Relaxed structures: Im-3m Ta(100) on Fm-3m LaMg3(100)

5 cells of Ta(100) on 2 of LaMg3(100), with [012] along [001]; the film is strained by +1.4% and +1.4% in the plane and −1.9% along its normal. The learned potential PET-MAD placed the film on the substrate, for up to three pairs of terminations. DFT then relaxed up to 6 Å on each side of the interface, with the rest of the substrate held and the rest of the film rigid, and the same atoms of each slab alone.

The interface (La8Mg24Ta35), relaxed in r2SCAN+rVV10:
67
Lattice="5.2818 5.2818 0 -5.2818 5.2818 0 0 0 38.4" pbc="T T F"
La -5.276 5.279 6.962
La 0.006 5.279 6.962
Mg 2.638 2.638 7.233
Mg 2.637 7.92 7.233
Mg -0.003 2.638 8.889
Mg -2.63 5.282 8.89
Mg 2.652 5.282 8.89
Mg -0.003 7.92 8.889
Mg -5.278 5.279 10.712
Mg 0.004 5.279 10.712
La 2.636 2.643 10.762
La 2.636 7.924 10.762
Mg 0 2.641 12.569
Mg -2.641 5.282 12.569
Mg 2.641 5.282 12.569
Mg 0 7.923 12.569
La 0 0 14.436
Mg -2.641 2.641 14.436
Mg 2.641 2.641 14.436
La 0 5.282 14.436
Mg -0.278 2.629 16.391
Mg -2.629 5.003 16.392
Mg 2.63 5.561 16.392
Mg 0.279 7.934 16.392
Mg 0 0 17.91
Mg 0.001 5.282 17.91
La -2.64 7.923 18.005
La -2.639 2.64 19.134
Mg 0.615 1.502 20.405
Mg 1.506 4.67 20.404
Mg -1.501 5.893 20.405
Mg -0.609 9.059 20.404
Ta -0.742 3.494 22.075
Ta -3.492 4.535 22.076
Ta 3.498 6.026 22.076
Ta 0.749 7.067 22.076
Ta -2.638 7.922 22.273
Ta 0.524 1.513 23.598
Ta 1.517 4.761 23.598
Ta -1.51 5.802 23.598
Ta -0.517 9.049 23.598
Ta -2.637 2.64 23.823
Ta -2.637 7.922 25.212
Ta -0.493 3.719 25.274
Ta -3.715 4.785 25.274
Ta 3.723 5.778 25.274
Ta 0.501 6.844 25.274
Ta 0.532 1.583 26.913
Ta -2.638 2.64 26.913
Ta 1.588 4.752 26.913
Ta -1.581 5.809 26.913
Ta -0.525 8.978 26.913
Ta -0.525 3.695 28.556
Ta -3.694 4.751 28.556
Ta 3.7 5.808 28.556
Ta 0.531 6.864 28.556
Ta -2.638 7.92 28.556
Ta 0.527 1.58 30.207
Ta 1.583 4.749 30.207
Ta -1.586 5.806 30.207
Ta 2.64 7.918 30.207
Ta -0.53 8.975 30.207
Ta -0.531 3.693 31.609
Ta -3.7 4.749 31.609
Ta 3.695 5.805 31.609
Ta 0.526 6.862 31.609
Ta -2.643 7.918 31.609

The strained slab of Im-3m Ta(100) alone (Ta35), relaxed in r2SCAN+rVV10:
35
Lattice="5.2818 5.2818 0 -5.2818 5.2818 0 0 0 22.4" pbc="T T F"
Ta -0.521 3.698 6.49
Ta -3.69 4.755 6.49
Ta 3.705 5.811 6.49
Ta 0.536 6.867 6.49
Ta -2.633 7.924 6.49
Ta 0.536 1.586 7.876
Ta -2.633 2.642 7.876
Ta 1.592 4.755 7.876
Ta -1.577 5.811 7.876
Ta -0.52 8.98 7.876
Ta -0.519 3.699 9.509
Ta -3.688 4.755 9.509
Ta 3.706 5.812 9.509
Ta 0.537 6.868 9.509
Ta -2.632 7.924 9.509
Ta 0.538 1.587 11.196
Ta -2.631 2.643 11.196
Ta 1.594 4.755 11.196
Ta -1.575 5.812 11.196
Ta -0.519 8.981 11.196
Ta -0.519 3.698 12.839
Ta -3.688 4.755 12.839
Ta 3.706 5.811 12.839
Ta 0.537 6.867 12.839
Ta -2.632 7.924 12.839
Ta 0.533 1.583 14.49
Ta -2.636 2.64 14.49
Ta 1.589 4.752 14.49
Ta -1.58 5.809 14.49
Ta -0.523 8.978 14.49
Ta -0.524 3.696 15.892
Ta -3.693 4.752 15.892
Ta 3.701 5.808 15.892
Ta 0.532 6.865 15.892
Ta -2.637 7.921 15.892

The interface (La8Mg24Ta35), relaxed in r2SCAN+rVV10:
67
Lattice="5.2818 5.2818 0 -5.2818 5.2818 0 0 0 38.4" pbc="T T F"
Mg -0.004 2.636 6.826
Mg -2.638 5.278 6.825
Mg 2.643 5.278 6.825
Mg -0.004 7.918 6.826
La -2.641 2.641 8.795
La 2.641 2.641 8.795
Mg 0 5.276 8.768
Mg 0 10.558 8.768
Mg 0.003 2.641 10.636
Mg -2.636 5.283 10.635
Mg 2.646 5.283 10.635
Mg 0.003 7.922 10.636
La 0 0 12.453
Mg -2.641 2.641 12.453
Mg 2.641 2.641 12.453
La 0 5.282 12.453
Mg 0 2.641 14.32
Mg -2.641 5.282 14.32
Mg 2.641 5.282 14.32
Mg 0 7.923 14.32
La -2.64 2.642 16.123
La 2.643 2.642 16.144
Mg -5.276 5.284 16.185
Mg 0.006 5.285 16.179
Mg -2.64 5.238 18.05
Mg 2.67 5.33 18.05
Mg -0.043 2.676 18.05
Mg 0.049 7.904 18.05
Mg 2.639 2.639 19.514
Mg -2.626 2.65 19.769
La -5.266 5.286 20.143
La 0.02 5.297 20.161
Ta -0.609 3.2 22.103
Ta -3.163 4.669 22.109
Ta 3.218 5.933 22.112
Ta 0.665 7.397 22.111
Ta -2.606 7.946 22.375
Ta 0.57 1.456 23.667
Ta 1.463 4.764 23.666
Ta -1.405 5.839 23.665
Ta -0.504 9.15 23.669
Ta -2.61 2.662 23.848
Ta -0.468 3.714 25.335
Ta -3.661 4.804 25.336
Ta 3.726 5.803 25.336
Ta 0.532 6.891 25.335
Ta -2.608 7.944 25.282
Ta 0.56 1.605 26.954
Ta -2.609 2.662 26.954
Ta 1.617 4.774 26.954
Ta -1.552 5.831 26.954
Ta -0.496 9 26.954
Ta -0.496 3.717 28.598
Ta -3.666 4.773 28.598
Ta 3.729 5.83 28.598
Ta 0.56 6.886 28.598
Ta -2.609 7.942 28.598
Ta 0.556 1.602 30.249
Ta -2.614 2.658 30.249
Ta 1.612 4.771 30.249
Ta -1.557 5.827 30.249
Ta -0.501 8.996 30.249
Ta -0.502 3.714 31.65
Ta -3.671 4.771 31.65
Ta 3.724 5.827 31.65
Ta 0.555 6.883 31.65
Ta -2.615 7.94 31.65
